Relaxed surfaces of LuO6Ti8 (P2/m)

Miller indices refer to the conventional cell with roughly a = 5.1 Å, b = 3.0 Å, c = 12.5 Å, beta = 98.3°. A slab's termination, or an adsorbate's site, needn't be the most stable one. Unless it was free, the lattice is the bulk crystal's, which may come from another functional.

A (001) slab (2 Lu, 12 O and 16 Ti atoms), relaxed in r2SCAN:
30
Lattice="5.0862 0 0 0 5.9895 0 0 0 27.6534" pbc="T T F"
Lu 4.994 0 7.831
O 1.519 0 9.11
O 4.183 1.412 9.084
O 4.183 4.577 9.084
O 1.585 2.995 9.284
Ti 3.303 2.995 10.142
Ti 3.254 0 10.339
Ti 0.78 1.545 10.319
Ti 0.78 4.444 10.319
Ti 5.024 0 12.541
Ti 2.48 1.514 12.515
Ti 4.999 2.995 12.54
Ti 2.48 4.476 12.515
O 1.642 0 13.834
O 4.172 1.497 13.827
O 1.615 2.995 13.819
O 4.172 4.492 13.827
Ti 3.345 0 15.113
Ti 0.778 1.481 15.139
Ti 3.319 2.995 15.112
Ti 0.778 4.509 15.139
Ti 2.478 1.449 17.334
Ti 0.003 2.995 17.314
Ti 2.478 4.54 17.334
Ti 5.04 0 17.512
O 1.673 0 18.37
O 1.738 2.995 18.544
O 4.161 1.583 18.57
O 4.161 4.407 18.57
Lu 3.35 2.995 19.822

A (001) slab (1 Lu, 6 O and 8 Ti atoms), relaxed in r2SCAN with the first 6 atoms held:
15
Lattice="2.9948 0 0 0 5.0862 0 0 0 26.2616" pbc="T T F"
Ti 1.497 2.479 12.514
Ti 0 5.01 12.54
O 0 1.629 13.827
O 1.497 4.172 13.827
Ti 1.497 0.779 15.139
Ti 0 3.334 15.113
Lu 0 0.078 7.667
O 1.497 4.19 9.009
O 0 1.571 9.105
Ti 0 3.29 10.239
Ti 1.497 0.78 10.339
Ti 1.497 2.502 17.498
Ti 0 5.046 17.536
O 0 1.678 18.354
O 1.497 4.207 18.369

A (11-3) slab (5 Lu, 30 O and 40 Ti atoms), relaxed in r2SCAN:
75
Lattice="5.9024 0 0 -0.2318 14.1607 0 0 0 24.6719" pbc="T T F"
O 1.298 1.837 7.514
O 2.796 7.032 7.693
O 5.736 7.021 7.735
Ti -0.142 10.908 7.737
Ti 2.812 11.093 7.741
O 4.385 12.349 7.688
O 1.256 12.362 7.709
Lu -0.068 14.129 7.69
Ti 1.314 5.577 7.845
Ti 4.263 5.563 7.773
O 4.456 1.615 7.915
Ti 2.787 2.949 8.106
Ti 5.807 3.151 8.067
Ti 1.298 8.493 8.066
Ti 4.264 8.507 8.056
O -0.189 13.795 9.826
Ti 4.238 12.227 9.892
Ti 1.324 12.305 9.901
O 5.714 2.99 10.002
Ti 2.758 6.812 9.962
Ti 5.731 6.796 9.984
Lu 4.416 1.194 10.062
O 2.869 2.841 10.125
O 1.293 8.345 10.121
O 4.241 8.339 10.115
O 2.806 13.661 10.077
Ti 2.76 9.906 10.218
Ti 5.721 9.889 10.226
Ti 1.304 4.367 10.299
Ti 4.281 4.474 10.27
Ti 2.721 13.444 12.147
Ti -0.192 13.548 12.134
Ti 1.269 8.006 12.222
Ti 4.235 7.997 12.219
O 4.398 0.865 12.258
Lu 2.863 2.484 12.336
O 4.204 4.222 12.3
O 2.747 9.564 12.336
O 5.699 9.564 12.336
O 1.523 0.745 12.372
O 1.329 4.102 12.414
Ti 5.687 5.58 12.537
Ti 2.774 5.684 12.525
Ti 1.26 11.131 12.453
Ti 4.226 11.122 12.45
Ti 1.446 0.494 14.402
Ti 4.423 0.6 14.373
Ti 5.676 9.239 14.446
O 2.858 2.126 14.547
Ti 2.735 9.222 14.454
Lu 1.311 3.774 14.609
O 2.689 5.467 14.595
O 1.254 10.789 14.557
O 4.202 10.783 14.551
O 0.013 1.978 14.67
Ti 2.737 12.315 14.709
Ti 5.666 12.332 14.688
O 5.684 5.333 14.845
Ti 4.171 6.823 14.771
Ti 1.257 6.901 14.78
Ti 5.823 1.816 16.605
Ti 2.94 2.019 16.566
Ti 1.231 10.621 16.616
Ti 4.197 10.635 16.606
O 1.271 3.353 16.757
Ti 4.181 13.551 16.827
Ti 2.683 8.035 16.931
Ti 5.637 8.22 16.935
O 5.662 12.106 16.937
Ti 1.232 13.565 16.899
Lu 5.563 4.999 16.982
O 1.11 6.778 16.984
O 4.239 6.766 16.963
O 2.699 12.096 16.979
O 4.429 3.13 17.158

A (101) slab (3 Lu, 18 O and 24 Ti atoms), relaxed in r2SCAN with the first 15 atoms held:
45
Lattice="2.9948 0 0 0 14.2094 0 0 0 26.8435" pbc="T T F"
Ti 1.497 9.735 12.063
Ti 0 4.336 12.161
O 0 11.128 12.163
O 1.497 5.867 12.266
O 0 0.606 12.37
Ti 0 7.399 12.372
Ti 1.497 2 12.469
Ti 0 11.029 14.196
Ti 1.497 5.544 14.384
O 1.497 12.567 14.4
Lu 0 0 14.488
O 0 7.105 14.488
O 1.497 1.642 14.576
Ti 1.497 8.665 14.592
Ti 0 3.181 14.78
O 1.497 3.314 7.687
Ti 1.497 7.243 7.655
O 0 8.374 7.698
Ti 0 1.902 7.809
O 0 12.481 7.941
Ti 0 4.73 8.027
Ti 1.497 13.63 8.083
Ti 0 8.564 9.749
Ti 1.497 3.11 9.938
O 1.497 10.082 9.921
O 0 4.639 10.077
Lu 0 11.717 10.061
O 1.497 13.388 10.118
Ti 1.497 6.19 10.158
Ti 0 0.736 10.349
Ti 1.497 12.168 16.493
Ti 0 6.815 16.584
O 0 13.63 16.63
O 1.497 8.328 16.71
O 0 3.039 16.833
Ti 0 9.832 16.833
Ti 1.497 4.479 16.911
Ti 0 13.617 18.546
Lu 0 2.461 18.817
Ti 1.497 8.126 18.772
O 1.497 0.846 18.964
Ti 1.497 11.114 18.965
O 1.497 4.125 19.132
Ti 0 5.69 19.108
O 0 9.653 19.064

A (102) slab (6 Lu, 36 O and 48 Ti atoms), relaxed in r2SCAN:
90
Lattice="5.9895 0 0 0 17.266 0 0 0 26.2102" pbc="T T F"
O 0 2.809 7.639
Ti 1.481 1.671 7.988
Ti 4.508 1.671 7.988
O 2.995 9.962 8.046
O 0 9.967 8.053
Ti 1.497 8.847 8.299
Ti 4.493 8.847 8.299
O 1.495 15.279 9.044
O 4.494 15.279 9.044
Ti 2.995 16.745 9.05
Ti 0 16.784 9.066
O 1.511 5.066 9.308
O 4.479 5.066 9.308
Ti 0 6.508 9.282
Ti 2.995 6.513 9.291
Ti 0 3.622 9.526
Lu 0 13.789 9.621
Lu 2.995 13.797 9.644
Ti 2.995 3.629 9.657
O 1.5 12.162 9.762
O 4.49 12.162 9.762
Ti 0 10.634 10.005
Ti 2.995 10.635 10.003
Ti 1.509 1.445 10.621
Ti 4.48 1.445 10.621
O 0 0.001 10.908
O 2.995 17.257 10.906
Ti 1.497 8.433 10.985
Ti 4.493 8.433 10.985
O 0 6.889 11.286
O 2.995 6.896 11.285
Ti 1.486 5.332 11.499
Ti 4.504 5.332 11.499
O 0 13.75 11.689
O 2.995 13.752 11.707
Ti 1.498 12.321 11.964
Ti 4.491 12.321 11.964
Ti 0 3.147 12.488
Ti 2.995 3.14 12.51
O 1.498 1.61 12.737
O 4.491 1.61 12.737
Ti 0 10.146 12.845
Ti 2.995 10.141 12.841
Lu 0 0.008 13.111
O 1.497 8.633 13.105
O 4.492 8.633 13.105
Lu 2.995 17.258 13.099
Ti 0 7.125 13.369
Ti 2.995 7.12 13.366
O 1.497 15.656 13.473
O 4.493 15.656 13.473
Ti 0 14.126 13.7
Ti 2.995 14.119 13.722
Ti 1.497 4.945 14.246
Ti 4.493 4.945 14.246
O 0 3.514 14.503
O 2.995 3.516 14.521
Ti 1.509 11.934 14.712
Ti 4.48 11.934 14.712
O 0 10.37 14.925
O 2.995 10.377 14.924
Ti 1.498 8.833 15.225
Ti 4.492 8.833 15.225
O 0 0.009 15.304
O 2.995 -0.001 15.302
Ti 1.485 15.821 15.589
Ti 4.504 15.821 15.589
Ti 0 6.631 16.208
Ti 2.995 6.632 16.205
O 1.495 5.104 16.448
O 4.494 5.104 16.448
Lu 0 3.469 16.566
Lu 2.995 3.477 16.589
Ti 0 13.637 16.553
Ti 2.995 13.644 16.684
Ti 0 10.753 16.919
Ti 2.995 10.758 16.928
O 1.484 12.2 16.902
O 4.506 12.2 16.902
Ti 2.995 0.482 17.145
Ti 0 0.521 17.16
O 1.499 1.987 17.167
O 4.49 1.987 17.167
Ti 1.498 8.419 17.911
Ti 4.491 8.419 17.911
O 0 7.304 18.164
O 2.995 7.299 18.157
Ti 1.514 15.595 18.222
Ti 4.476 15.595 18.222
O 2.995 14.457 18.572
